Relaxed point defects in Ba3V2O8 (R-3m)

Each is one defect in a periodic cell, named by the atoms that it adds and removes. Nearby atoms may have rearranged, and its site needn't be the most stable one. Unless it was free, the lattice is the bulk crystal's, which may come from another functional.

One O vacancy (Ba12O31V8, charge +2), loosely relaxed in r2SCAN:
51
Lattice="-5.7897 -3.3427 7.1147 0 6.6853 7.1147 -5.7897 3.3427 -7.1147" pbc="T T T"
O -4.341 2.48 -5.002
O -5.812 5.031 -4.997
O -7.347 2.446 -4.827
Ba -5.746 3.37 -2.757
V -2.901 1.633 -1.608
V -5.827 6.699 -1.609
V -8.325 1.881 -1.358
O -9.735 1.065 -0.971
O -7.228 2.515 -0.01
O -2.874 1.432 0.083
O -5.993 6.818 0.083
O -4.749 3.932 1.062
V -6.177 3.118 1.385
O -10.196 4.112 2.146
O -7.327 -0.859 2.153
O -7.219 4.135 2.248
O -1.46 4.127 2.244
O -2.949 6.701 2.242
O -4.383 -0.929 2.287
O -5.83 1.707 2.252
O -8.786 6.7 2.289
Ba -2.952 1.696 2.672
Ba -5.798 6.627 2.675
Ba -8.784 1.613 2.755
Ba -5.793 -0.048 4.449
Ba -8.728 5.037 4.447
Ba -2.873 5.03 4.425
O -7.186 2.536 4.825
O -4.357 2.57 4.834
O -5.746 4.969 4.834
O -2.916 -0.068 4.876
O -1.416 2.51 4.928
O -7.305 7.542 4.876
O -4.325 7.546 4.933
O -8.723 -0.055 5.012
O -10.197 2.504 5.015
V -5.784 3.346 5.391
O -5.933 0.165 7.03
O -8.602 4.812 7.03
Ba -8.461 1.797 7.068
Ba -3.045 1.911 7.113
O -5.753 3.364 7.111
O -2.998 4.954 7.12
Ba -5.663 6.434 7.112
Ba -0.266 6.538 7.168
V -5.844 -0.006 8.721
V -8.716 4.971 8.721
V -2.961 4.978 8.84
Ba -5.872 3.292 9.791
O -5.782 1.634 12.002
O -7.268 4.203 11.999

One O vacancy (Ba12O31V8, charge +1, atomic moments summing to 0.8 μB), loosely relaxed in r2SCAN:
51
Lattice="-5.7897 -3.3427 7.1147 0 6.6853 7.1147 -5.7897 3.3427 -7.1147" pbc="T T T"
O -4.335 2.487 -5.003
O -5.803 5.032 -5.001
O -7.34 2.448 -4.852
Ba -5.788 3.344 -2.776
V -2.897 1.636 -1.621
V -5.823 6.701 -1.622
V -8.347 1.867 -1.38
O -9.82 1.015 -1.221
O -7.231 2.512 -0.006
O -2.865 1.468 0.074
O -5.953 6.809 0.074
V -6.133 3.144 1.42
O -4.639 4.001 1.411
O -7.324 -0.88 2.155
O -5.831 1.641 2.214
O -10.213 4.128 2.154
O -1.46 4.131 2.245
O -7.28 4.163 2.213
O -2.946 6.699 2.244
O -4.374 -0.93 2.26
O -8.784 6.707 2.261
Ba -3.009 1.722 2.664
Ba -5.804 6.564 2.665
Ba -8.732 1.645 2.755
Ba -5.741 -0.063 4.447
Ba -2.905 5.01 4.408
Ba -8.715 5.088 4.447
O -2.908 -0.012 4.898
O -7.197 2.53 4.853
O -1.424 2.532 4.922
O -4.373 2.565 4.871
O -5.756 4.959 4.871
O -7.254 7.516 4.899
O -4.309 7.529 4.926
O -8.738 -0.056 4.996
O -10.207 2.49 4.996
V -5.799 3.338 5.431
O -5.934 0.155 7.03
O -8.619 4.813 7.03
Ba -8.513 1.77 7.085
Ba -3.009 1.847 7.116
O -5.787 3.345 7.149
O -2.972 4.969 7.09
Ba -5.698 6.499 7.117
Ba -0.242 6.548 7.153
V -5.847 -0.005 8.723
V -8.719 4.967 8.723
V -2.951 4.983 8.809
Ba -5.856 3.305 9.803
O -5.782 1.636 11.993
O -7.265 4.203 11.993

One Ba vacancy (Ba11O32V8, charge -2), loosely relaxed in r2SCAN:
51
Lattice="-5.7897 -3.3427 7.1147 0 6.6853 7.1147 -5.7897 3.3427 -7.1147" pbc="T T T"
O -7.316 2.454 -5.065
O -4.262 2.456 -5.074
O -5.789 5.103 -5.068
V -8.71 1.651 -1.577
V -2.867 1.654 -1.58
V -5.788 6.709 -1.577
Ba -5.788 0.16 -0.012
O -5.783 3.326 -0.012
Ba -8.546 4.926 -0.014
Ba -3.028 4.942 -0.011
O -2.86 1.646 0.136
O -8.707 1.66 0.138
O -5.788 6.697 0.138
V -5.784 3.338 1.679
O -7.261 -0.873 2.121
O -4.317 -0.879 2.127
O -10.175 4.174 2.125
O -1.403 4.171 2.129
O -8.708 6.718 2.127
O -2.873 6.722 2.135
O -5.778 1.701 2.226
O -7.205 4.157 2.218
O -4.368 4.163 2.217
Ba -8.938 1.519 2.837
Ba -2.648 1.525 2.84
Ba -5.787 6.964 2.837
Ba -5.786 0.048 4.331
Ba -8.637 4.982 4.333
Ba -2.936 4.984 4.334
O -8.555 -0.073 4.968
O -3.02 -0.078 4.962
O -7.192 2.531 4.991
O -4.384 2.531 4.988
O -10.13 2.647 4.962
O -1.447 2.648 4.965
O -5.782 4.96 4.987
O -7.365 7.436 4.967
O -4.217 7.447 4.966
V -5.788 3.34 5.579
O -5.791 0.079 6.927
O -8.614 4.955 6.925
O -2.954 4.976 6.928
Ba -0.008 6.682 7.096
O -5.787 3.338 7.285
V -5.789 0.048 8.627
V -8.639 4.982 8.625
V -2.937 4.983 8.628
Ba -5.788 3.337 9.871
O -5.788 1.648 12.08
O -7.253 4.185 12.069
O -4.329 4.186 12.082

One Ba vacancy (Ba11O32V8, charge -3, atomic moments summing to 0.9 μB), loosely relaxed in r2SCAN:
51
Lattice="-5.7897 -3.3427 7.1147 0 6.6853 7.1147 -5.7897 3.3427 -7.1147" pbc="T T T"
O -7.315 2.456 -5.074
O -4.267 2.467 -5.081
O -5.782 5.094 -5.072
V -8.71 1.651 -1.581
V -2.875 1.656 -1.566
V -5.79 6.702 -1.565
Ba -5.816 0.151 -0.016
O -5.781 3.331 -0.028
Ba -8.568 4.905 -0.017
Ba -2.999 4.957 -0.004
O -8.691 1.664 0.148
O -2.862 1.647 0.156
O -5.786 6.698 0.157
V -5.781 3.339 1.664
O -7.252 -0.869 2.139
O -4.319 -0.876 2.123
O -10.167 4.18 2.144
O -1.406 4.184 2.143
O -8.705 6.715 2.119
O -2.864 6.713 2.148
O -5.771 1.705 2.218
O -7.198 4.16 2.212
O -4.367 4.163 2.209
Ba -8.954 1.508 2.833
Ba -2.623 1.527 2.842
Ba -5.773 6.986 2.841
Ba -5.793 0.037 4.335
Ba -8.648 4.984 4.334
Ba -2.929 4.991 4.321
O -8.562 -0.067 4.975
O -3.04 -0.067 4.957
O -7.19 2.531 4.983
O -4.381 2.533 4.983
O -10.128 2.639 4.97
O -1.456 2.646 4.969
O -5.78 4.961 4.983
O -7.364 7.416 4.959
O -4.223 7.44 4.969
V -5.786 3.341 5.576
O -5.803 0.085 6.913
O -8.615 4.938 6.911
O -2.96 4.97 6.918
Ba -5.772 -3.328 7.095
O -5.782 3.34 7.285
V -5.787 0.054 8.626
V -8.633 4.981 8.623
V -2.94 4.982 8.622
Ba -5.804 3.329 9.882
O -5.792 1.646 12.088
O -7.256 4.182 12.08
O -4.336 4.178 12.065

One V vacancy (Ba12O32V7, charge -5), loosely relaxed in r2SCAN:
51
Lattice="-5.7897 -3.3427 7.1147 0 6.6853 7.1147 -5.7897 3.3427 -7.1147" pbc="T T T"
Ba -5.777 3.351 -7.044
O -7.283 2.481 -4.953
O -4.285 2.479 -4.933
O -5.786 5.079 -4.932
Ba -5.791 3.343 -2.912
V -8.678 1.675 -1.651
V -2.897 1.672 -1.647
V -5.79 6.685 -1.647
O -5.799 3.338 -0.489
Ba -5.787 0.66 0.106
O -8.58 1.732 0.065
O -3.007 1.739 0.068
Ba -8.115 4.688 0.105
Ba -3.457 4.688 0.1
O -5.787 6.555 0.068
O -7.257 -0.91 2.055
O -4.31 -0.9 2.06
O -10.207 4.2 2.058
O -1.366 4.201 2.063
O -8.725 6.746 2.061
O -2.837 6.745 2.062
O -5.795 1.484 2.481
O -7.402 4.268 2.48
O -4.172 4.277 2.465
Ba -8.274 1.909 2.741
Ba -3.316 1.908 2.742
Ba -5.796 6.203 2.743
Ba -5.792 -0.043 4.378
Ba -8.721 5.034 4.377
Ba -2.856 5.036 4.372
O -8.635 -0.079 4.85
O -2.937 -0.074 4.851
O -10.175 2.592 4.851
O -1.407 2.593 4.856
O -7.323 7.521 4.852
O -4.249 7.513 4.857
O -7.221 2.517 5.203
O -4.366 2.517 5.192
O -5.794 4.988 5.191
V -5.791 3.342 5.701
O -2.666 5.145 6.943
O -5.789 -0.276 6.951
O -8.926 5.153 6.95
O -5.785 3.345 7.389
V -5.788 -0.021 8.643
V -8.703 5.027 8.641
V -2.87 5.028 8.635
Ba -5.788 3.344 9.812
O -5.787 1.649 12.083
O -7.256 4.192 12.083
O -4.315 4.194 12.075

One V vacancy (Ba12O32V7, charge -4, atomic moments summing to 0.8 μB), relaxed in r2SCAN:
51
Lattice="-5.7897 -3.3427 7.1147 0 6.6853 7.1147 -5.7897 3.3427 -7.1147" pbc="T T T"
Ba -5.785 3.343 -7.063
O -7.29 2.485 -4.956
O -4.274 2.496 -4.935
O -5.773 5.081 -4.933
Ba -5.81 3.327 -2.893
V -8.699 1.663 -1.661
V -2.888 1.669 -1.646
V -5.79 6.689 -1.644
O -5.802 3.33 -0.483
Ba -5.808 0.668 0.064
O -8.628 1.702 0.054
O -2.966 1.708 0.069
Ba -8.114 4.658 0.08
Ba -3.44 4.695 0.109
O -5.792 6.604 0.072
O -7.259 -0.833 2.054
O -4.308 -0.843 2.089
O -10.155 4.165 2.055
O -1.342 4.193 2.063
O -8.686 6.733 2.09
O -2.832 6.774 2.064
O -5.91 1.671 2.465
O -7.326 4.071 2.473
O -4.157 4.265 2.475
Ba -8.5 1.787 2.745
Ba -3.224 1.919 2.737
Ba -5.749 6.235 2.734
Ba -5.797 0.034 4.406
Ba -8.665 4.994 4.399
Ba -2.86 5.034 4.388
O -8.637 -0.073 4.868
O -2.944 -0.075 4.854
O -10.174 2.581 4.868
O -1.407 2.585 4.863
O -7.327 7.518 4.85
O -4.251 7.517 4.858
O -7.225 2.51 5.204
O -4.38 2.497 5.175
O -5.814 4.987 5.175
V -5.795 3.339 5.7
O -5.773 -0.269 6.943
O -8.909 5.166 6.947
O -2.7 5.132 6.971
O -5.772 3.356 7.385
V -5.764 -0.021 8.634
V -8.689 5.054 8.637
V -2.88 5.031 8.659
Ba -5.787 3.345 9.825
O -4.329 4.189 12.048
O -5.775 1.642 12.061
O -7.25 4.207 12.059

One interstitial O atom (Ba12O33V8, charge -2), loosely relaxed in r2SCAN:
53
Lattice="-5.7897 -3.3427 7.1147 0 6.6853 7.1147 -5.7897 3.3427 -7.1147" pbc="T T T"
O -7.289 2.422 -4.867
O -4.324 2.431 -4.933
O -5.85 5.025 -4.943
Ba -5.837 3.301 -2.546
V -2.879 1.672 -1.615
V -5.743 6.717 -1.585
V -8.824 1.546 -1.515
O -5.251 4.061 -0.142
Ba -5.767 0.015 0.045
Ba -8.512 4.88 0.021
O -9.411 1.329 0.085
O -2.851 1.672 0.092
O -5.812 6.96 0.109
O -7.034 2.411 0.292
V -5.785 3.311 1.395
O -7.306 -0.865 2.125
O -10.113 4.053 2.067
O -8.678 6.672 2.091
O -4.308 -0.947 2.173
O -5.513 1.703 2.194
O -4.3 4.021 2.227
O -1.331 4.16 2.235
O -7.019 4.256 2.222
O -2.899 6.717 2.201
Ba -8.569 1.677 2.527
Ba -2.924 1.69 2.747
Ba -5.762 6.613 2.732
Ba -5.773 0.015 4.349
Ba -8.651 4.959 4.341
Ba -2.909 4.961 4.367
O -8.634 -0.064 4.898
O -7.134 2.513 4.902
O -2.996 -0.153 5.033
O -1.349 2.506 4.982
O -10.097 2.63 4.952
O -5.708 4.943 4.966
O -4.333 7.59 4.965
O -4.325 2.499 5.082
O -7.412 7.37 5.068
V -5.763 3.325 5.548
O -5.974 0.004 6.986
O -8.74 4.92 6.989
O -2.842 5.11 7.004
Ba -8.636 1.621 7.147
Ba -0.073 6.597 7.111
O -5.892 3.366 7.246
V -5.796 -0.054 8.684
V -8.718 4.983 8.692
V -2.88 4.979 8.708
Ba -5.799 3.312 9.817
O -4.323 4.143 11.859
O -5.796 1.61 11.967
O -7.301 4.158 12.016

One interstitial O atom (Ba12O33V8, charge -1, atomic moments summing to 0.9 μB), loosely relaxed in r2SCAN:
53
Lattice="-5.7897 -3.3427 7.1147 0 6.6853 7.1147 -5.7897 3.3427 -7.1147" pbc="T T T"
O -7.29 2.443 -4.914
O -4.307 2.437 -4.912
O -5.813 5.019 -4.929
Ba -5.83 3.294 -2.598
V -8.773 1.567 -1.562
V -2.902 1.658 -1.577
V -5.756 6.707 -1.579
O -5.315 4.055 -0.111
O -6.819 2.601 -0.031
Ba -8.552 4.897 0.001
Ba -5.767 9.956 0.001
O -9.115 1.396 0.113
O -2.937 1.694 0.128
O -5.82 6.928 0.114
V -5.757 3.335 1.509
O -7.295 -0.875 2.141
O -10.127 4.063 2.093
O -8.681 6.686 2.1
O -4.307 -0.919 2.177
O -5.653 1.714 2.162
O -4.335 4.057 2.239
O -1.358 4.137 2.216
O -7.079 4.174 2.232
O -2.891 6.709 2.189
Ba -8.671 1.634 2.693
Ba -5.785 6.648 2.734
Ba -2.906 1.645 2.762
Ba -5.789 -0.02 4.365
Ba -8.672 4.966 4.356
Ba -2.894 4.976 4.383
O -8.664 -0.076 4.925
O -7.154 2.488 4.908
O -2.999 -0.143 4.974
O -4.344 2.488 5.037
O -1.362 2.508 4.977
O -10.11 2.598 4.965
O -5.738 4.925 4.953
O -7.386 7.393 4.974
O -4.327 7.557 4.965
V -5.776 3.305 5.535
O -5.923 -0.045 6.994
O -8.741 4.954 6.996
O -2.904 5.09 6.992
Ba -8.617 1.632 7.134
Ba -5.781 6.651 7.126
O -5.891 3.334 7.236
V -5.794 -0.056 8.697
V -8.705 4.981 8.701
V -2.893 4.988 8.694
Ba -5.798 3.309 9.826
O -5.786 1.604 11.981
O -4.34 4.14 11.951
O -7.3 4.165 12.08

One interstitial O atom (Ba12O33V8, charge -3, atomic moments summing to 0.9 μB), loosely relaxed in r2SCAN:
53
Lattice="-5.7897 -3.3427 7.1147 0 6.6853 7.1147 -5.7897 3.3427 -7.1147" pbc="T T T"
O -7.288 2.436 -4.939
O -4.318 2.412 -4.904
O -5.885 5.034 -4.91
Ba -5.923 3.242 -2.497
V -2.877 1.667 -1.609
V -5.744 6.716 -1.58
V -8.729 1.578 -1.399
O -5.226 4.087 -0.157
Ba -5.806 0.001 0.007
Ba -8.57 4.835 -0.009
Ba -5.794 9.972 -0.038
O -2.85 1.669 0.098
O -5.781 6.975 0.111
O -9.441 1.362 0.196
O -7.024 2.422 0.163
V -5.794 3.307 1.353
O -4.307 -0.937 2.139
O -5.555 1.699 2.15
O -10.139 4.074 2.106
O -8.678 6.677 2.057
O -7.294 -0.875 2.155
O -4.336 4.025 2.227
O -7.053 4.222 2.179
O -1.351 4.166 2.242
O -2.886 6.71 2.205
Ba -8.564 1.683 2.582
Ba -5.788 6.609 2.731
Ba -2.936 1.663 2.753
Ba -2.912 4.953 4.346
Ba -5.684 -0.061 4.388
Ba -8.666 5.054 4.358
O -8.633 -0.07 4.906
O -7.144 2.497 4.921
O -2.967 -0.099 4.967
O -1.359 2.516 4.999
O -10.088 2.648 4.952
O -5.728 4.925 4.959
O -7.334 7.379 4.971
O -4.311 7.556 4.964
O -4.335 2.499 5.059
V -5.773 3.31 5.55
O -5.974 0.022 7.01
O -8.707 4.933 7.009
O -2.888 5.089 6.959
Ba -8.627 1.622 7.148
O -5.877 3.35 7.254
V -5.808 -0.05 8.71
V -8.707 4.981 8.715
V -2.884 4.983 8.667
Ba -5.754 3.327 9.863
O -4.317 4.127 11.924
O -5.815 1.604 11.967
O -7.298 4.157 12.024

One interstitial Ba atom (Ba13O32V8, charge +2), loosely relaxed in r2SCAN:
53
Lattice="-5.7897 -3.3427 7.1147 0 6.6853 7.1147 -5.7897 3.3427 -7.1147" pbc="T T T"
O -4.426 2.406 -5.062
O -5.921 4.994 -5.06
Ba -5.665 3.412 -2.9
V -8.333 1.862 -1.868
V -2.898 1.641 -1.732
V -5.818 6.679 -1.74
O -5.746 3.376 -0.28
O -8.326 1.871 -0.128
Ba -10.465 0.651 -0.016
O -3.028 1.421 -0.032
O -6.053 6.701 -0.037
V -5.825 3.32 1.411
O -5.813 1.707 2.021
O -7.225 4.12 2.024
O -4.432 4.135 2.015
O -1.488 4.109 2.031
O -2.966 6.689 2.038
O -7.426 -0.838 2.205
O -10.237 4.022 2.22
O -4.672 -1.021 2.292
O -9.003 6.483 2.27
Ba -2.97 1.618 2.577
Ba -5.862 6.64 2.58
Ba -8.548 1.744 2.726
Ba -3.211 4.822 4.103
Ba -8.685 4.958 4.347
Ba -5.831 0.03 4.353
O -2.627 0.133 4.726
O -1.462 2.692 4.719
O -4.154 7.396 4.704
O -6.96 7.687 4.735
O -7.26 2.488 4.835
O -8.734 -0.06 4.895
O -10.202 2.49 4.883
O -4.475 2.489 4.915
O -5.873 4.906 4.909
V -5.891 3.285 5.505
Ba -1.456 5.839 6.772
O -5.583 -0.079 6.968
Ba -2.96 1.626 7.035
Ba -8.722 1.664 7.017
O -8.669 5.211 6.963
Ba -5.836 6.637 7.039
O -6.073 3.187 7.19
O -3.529 4.664 7.154
V -5.834 -0.04 8.667
V -8.744 4.994 8.664
V -3.348 4.751 8.885
O -1.882 5.591 9.236
Ba -6.016 3.213 9.834
O -3.95 4.373 11.847
O -5.665 1.656 12.019
O -7.149 4.314 12.048

One interstitial Ba atom (Ba13O32V8, charge +1, atomic moments summing to 0.9 μB), loosely relaxed in r2SCAN:
53
Lattice="-5.7897 -3.3427 7.1147 0 6.6853 7.1147 -5.7897 3.3427 -7.1147" pbc="T T T"
O -4.395 2.425 -5.072
O -5.888 5.007 -5.074
O -7.563 2.315 -4.881
Ba -5.681 3.405 -2.924
V -8.338 1.863 -1.838
V -2.893 1.638 -1.734
V -5.817 6.698 -1.735
O -5.729 3.382 -0.293
Ba -10.555 0.591 -0.091
O -8.403 1.829 -0.104
O -3.039 1.455 -0.031
O -6.043 6.673 -0.032
V -5.823 3.32 1.399
O -5.843 1.71 2.006
O -7.229 4.103 2.01
O -4.428 4.126 2.017
O -1.475 4.12 2.031
O -2.956 6.688 2.035
O -7.402 -0.86 2.195
O -10.233 4.044 2.199
O -4.602 -0.853 2.261
O -8.818 6.46 2.255
Ba -2.963 1.559 2.593
Ba -5.917 6.678 2.595
Ba -8.565 1.735 2.676
Ba -3.222 4.818 4.119
Ba -5.834 0.027 4.328
Ba -8.684 4.955 4.326
O -1.453 2.716 4.699
O -4.148 7.397 4.696
O -2.608 0.152 4.807
O -7.268 2.483 4.809
O -6.945 7.695 4.812
O -8.712 -0.066 4.873
O -10.197 2.518 4.874
O -4.503 2.463 4.909
O -5.907 4.891 4.905
V -5.909 3.271 5.511
O -5.612 -0.079 6.947
O -8.669 5.198 6.947
Ba -1.582 5.771 6.863
Ba -8.722 1.65 7.014
Ba -2.964 1.704 7.056
O -3.64 4.582 7.104
Ba -5.788 6.596 7.058
O -6.156 3.133 7.189
V -5.831 -0.031 8.649
V -8.732 4.991 8.649
V -3.302 4.773 8.921
Ba -5.966 3.241 9.825
O -3.946 4.389 11.803
O -5.673 1.689 12.063
O -7.149 4.28 12.074

One interstitial V atom (Ba12O32V9, charge +5), loosely relaxed in r2SCAN:
53
Lattice="-5.7897 -3.3427 7.1147 0 6.6853 7.1147 -5.7897 3.3427 -7.1147" pbc="T T T"
O -7.3 2.469 -5.163
O -4.258 2.502 -4.935
O -5.772 5.083 -4.914
Ba -5.808 3.319 -2.759
V -8.653 1.682 -1.639
V -2.888 1.75 -1.562
V -5.68 6.637 -1.535
O -5.968 3.24 -0.136
Ba -11.345 0.144 -0.029
Ba -8.722 4.862 -0.024
O -8.756 1.69 0.065
O -2.919 2.162 0.106
O -5.298 6.406 0.124
V -5.88 3.277 1.524
O -5.809 1.715 2.14
O -7.205 4.106 2.143
V -2.918 5.012 2.137
O -7.276 -0.867 2.178
O -10.189 4.15 2.201
O -4.358 4.165 2.207
O -1.46 4.184 2.236
O -8.661 6.718 2.24
O -2.885 6.686 2.23
O -4.281 -0.849 2.419
Ba -8.665 1.672 2.647
Ba -2.896 1.529 2.776
Ba -5.921 6.762 2.754
Ba -5.775 0.009 4.406
Ba -8.657 5.039 4.379
O -8.656 -0.052 4.741
O -10.15 2.535 4.74
O -7.158 2.529 4.735
O -2.834 -0.041 4.903
O -7.236 7.564 4.929
O -4.369 2.555 5.01
O -5.789 4.955 4.961
Ba -2.796 5.024 5.021
O -4.255 7.545 5.041
O -1.37 2.569 5.113
V -5.816 3.333 5.509
Ba -8.634 1.679 6.533
O -5.632 -0.076 7.046
O -8.668 5.214 7.019
Ba -5.854 6.686 7.089
O -6.184 3.144 7.18
O -3.561 4.919 7.184
V -5.715 -0.038 8.71
V -8.668 5.107 8.68
V -2.989 4.99 8.814
Ba -5.678 3.41 9.921
O -4.249 4.205 11.995
O -5.785 1.606 12.233
O -7.285 4.191 12.21

One interstitial V atom (Ba12O32V9, charge +3, atomic moments summing to 1.8 μB), loosely relaxed in r2SCAN:
53
Lattice="-5.7897 -3.3427 7.1147 0 6.6853 7.1147 -5.7897 3.3427 -7.1147" pbc="T T T"
O -7.407 2.461 -4.842
Ba -5.739 3.379 -2.768
V -2.959 1.647 -1.703
V -5.85 6.641 -1.643
O -10.039 0.815 -1.495
V -8.549 1.759 -1.523
O -5.719 3.276 -0.15
O -2.896 1.51 0.008
Ba -2.847 4.813 0.02
O -6.068 6.825 0.048
O -8.286 1.702 0.265
V -9.653 0.487 0.487
O -11.063 1.55 1.305
V -5.784 3.331 1.555
O -2.94 6.73 2.022
O -9.945 -0.62 2.12
O -4.378 4.144 2.136
O -7.168 4.183 2.129
O -5.793 1.733 2.213
O -1.34 3.727 2.157
O -10.143 4.043 2.237
O -7.187 -0.981 2.28
O -4.405 -0.91 2.39
O -8.808 6.69 2.352
Ba -3.025 1.64 2.743
Ba -5.85 6.623 2.68
Ba -8.5 1.877 2.998
Ba -3.012 4.92 4.305
Ba -5.802 0.028 4.487
Ba -8.7 5.028 4.476
O -4.378 7.589 4.815
O -8.673 -0.053 4.916
O -1.385 2.403 4.854
O -5.834 5.021 4.903
O -7.286 7.626 4.859
O -2.962 -0.019 5.016
O -4.405 2.638 5.023
O -10.167 2.512 5.063
O -7.242 2.622 5.102
V -5.817 3.45 5.601
Ba -0.8 6.29 6.942
O -5.689 0.654 6.997
Ba -2.885 1.849 7.147
O -8.671 5.531 7.076
Ba -5.657 6.666 7.136
O -3.09 4.976 7.166
O -5.848 3.684 7.29
V -5.647 -0.038 8.53
V -8.579 5.037 8.771
V -3.041 4.963 8.89
Ba -5.823 3.236 9.835
O -5.866 1.547 11.93
O -7.383 4.152 11.894

One interstitial V atom (Ba12O32V9, charge +4, atomic moments summing to 0.9 μB), loosely relaxed in r2SCAN:
53
Lattice="-5.7897 -3.3427 7.1147 0 6.6853 7.1147 -5.7897 3.3427 -7.1147" pbc="T T T"
O -7.405 2.458 -4.819
Ba -5.708 3.383 -2.76
V -2.941 1.629 -1.711
V -5.849 6.627 -1.657
V -8.515 1.779 -1.527
O -10.028 0.808 -1.443
O -5.745 3.254 -0.149
O -2.896 1.477 0.001
Ba -2.871 4.799 0.017
O -6.081 6.807 0.036
O -8.332 1.688 0.286
V -9.7 0.512 0.405
O -10.99 1.536 1.164
V -5.795 3.32 1.557
O -2.962 6.757 1.997
O -9.922 -0.558 2.061
O -1.332 3.701 2.14
O -4.385 4.132 2.133
O -7.179 4.168 2.137
O -5.801 1.724 2.221
O -10.151 4.028 2.224
O -7.194 -0.981 2.295
O -4.405 -0.915 2.432
O -8.804 6.684 2.4
Ba -3.026 1.636 2.742
Ba -5.851 6.602 2.673
Ba -8.486 1.865 3.012
Ba -3.02 4.913 4.293
Ba -5.815 0.059 4.494
Ba -8.705 4.991 4.474
O -1.387 2.394 4.842
O -4.359 7.577 4.794
O -8.655 -0.066 4.917
O -5.841 5.025 4.91
O -7.252 7.653 4.879
O -2.949 -0.016 5.019
O -10.164 2.498 5.052
O -7.246 2.63 5.116
O -4.407 2.65 5.052
V -5.825 3.46 5.622
Ba -0.831 6.229 6.949
O -5.707 0.702 6.996
O -8.711 5.64 7.076
Ba -5.594 6.659 7.144
Ba -2.861 1.889 7.158
O -3.104 4.954 7.207
O -5.888 3.728 7.307
V -5.646 -0.021 8.503
V -8.578 5.055 8.771
V -3.04 4.956 8.934
Ba -5.828 3.239 9.844
O -5.856 1.537 11.926
O -7.363 4.134 11.899

One interstitial V atom (Ba12O32V9, charge +2, atomic moments summing to 2.7 μB), loosely relaxed in r2SCAN:
53
Lattice="-5.7897 -3.3427 7.1147 0 6.6853 7.1147 -5.7897 3.3427 -7.1147" pbc="T T T"
O -7.42 2.486 -4.857
Ba -5.761 3.382 -2.783
V -2.98 1.667 -1.705
V -5.854 6.653 -1.621
O -10.042 0.748 -1.546
V -8.579 1.746 -1.49
O -5.694 3.328 -0.15
Ba -5.745 -0.007 0.021
O -2.885 1.578 0.008
Ba -2.833 4.809 0.019
O -6.047 6.844 0.07
O -8.281 1.749 0.246
V -9.664 0.33 0.456
O -11.072 1.585 1.405
V -5.78 3.352 1.554
O -2.892 6.685 2.024
O -9.983 -0.745 2.111
O -7.163 4.207 2.13
O -4.377 4.154 2.148
O -5.791 1.749 2.201
O -1.368 3.731 2.185
O -10.16 4.09 2.249
O -7.185 -0.977 2.344
O -4.411 -0.906 2.347
O -8.795 6.705 2.317
Ba -5.831 6.661 2.685
Ba -3.023 1.644 2.752
Ba -8.545 1.878 2.931
Ba -2.994 4.939 4.313
Ba -5.805 0.037 4.479
Ba -8.688 5.042 4.473
O -4.399 7.586 4.849
O -8.713 -0.042 4.889
O -1.384 2.398 4.887
O -5.828 5.017 4.908
O -7.288 7.648 4.868
O -3.028 -0.028 5.021
O -4.399 2.634 4.997
O -10.167 2.542 5.066
O -7.227 2.609 5.083
V -5.807 3.439 5.593
O -5.72 0.6 6.997
Ba -0.803 6.374 6.952
Ba -2.913 1.804 7.143
O -3.074 4.998 7.13
O -8.453 5.447 7.061
O -5.792 3.624 7.288
V -5.662 -0.04 8.561
V -8.536 5.008 8.767
V -3.04 4.976 8.852
Ba -5.798 3.241 9.858
O -7.406 4.167 11.895
O -5.898 1.558 11.951

O in place of one Ba atom (Ba11O33V8, charge +2, atomic moments summing to 1.7 μB), loosely relaxed in r2SCAN:
52
Lattice="-5.7897 -3.3427 7.1147 0 6.6853 7.1147 -5.7897 3.3427 -7.1147" pbc="T T T"
O -6.934 2.432 -5.086
O -4.645 2.455 -5.124
O -5.782 5.152 -4.945
Ba -5.768 3.453 -2.67
V -8.643 1.724 -1.663
V -2.92 1.71 -1.659
V -5.793 6.724 -1.57
O -5.831 3.217 -0.099
Ba -5.748 0.163 -0.037
O -3.092 1.707 0.053
O -8.536 1.805 0.055
O -5.85 6.658 0.155
O -5.792 9.231 1.121
V -5.788 3.316 1.61
O -7.477 -0.802 2.047
O -4.109 -0.819 2.089
O -4.38 4.152 2.139
O -5.781 1.709 2.217
O -7.187 4.147 2.178
O -10.165 4.212 2.189
O -1.388 4.22 2.216
O -8.643 6.776 2.157
O -2.94 6.788 2.176
Ba -8.694 1.762 2.702
Ba -2.873 1.763 2.689
Ba -5.788 6.522 2.81
Ba -5.789 -0.018 4.372
Ba -8.714 5.055 4.392
Ba -2.855 5.052 4.389
O -2.833 -0.016 4.823
O -4.31 7.602 4.831
O -8.702 -0.012 4.865
O -7.176 2.544 4.889
O -4.37 2.545 4.913
O -7.258 7.574 4.872
O -10.181 2.559 4.989
O -1.38 2.552 4.952
O -5.775 4.972 5.053
V -5.78 3.316 5.524
O -8.587 4.728 6.946
O -5.821 0.23 7
O -3.017 4.795 6.956
Ba -8.579 1.684 7.084
Ba -2.919 1.657 7.08
O -5.819 3.149 7.236
V -8.778 4.971 8.576
V -2.804 4.977 8.59
V -5.785 0.081 8.718
Ba -5.783 3.393 9.865
O -5.783 1.625 12.013
O -7.316 4.253 11.983
O -4.247 4.262 11.993
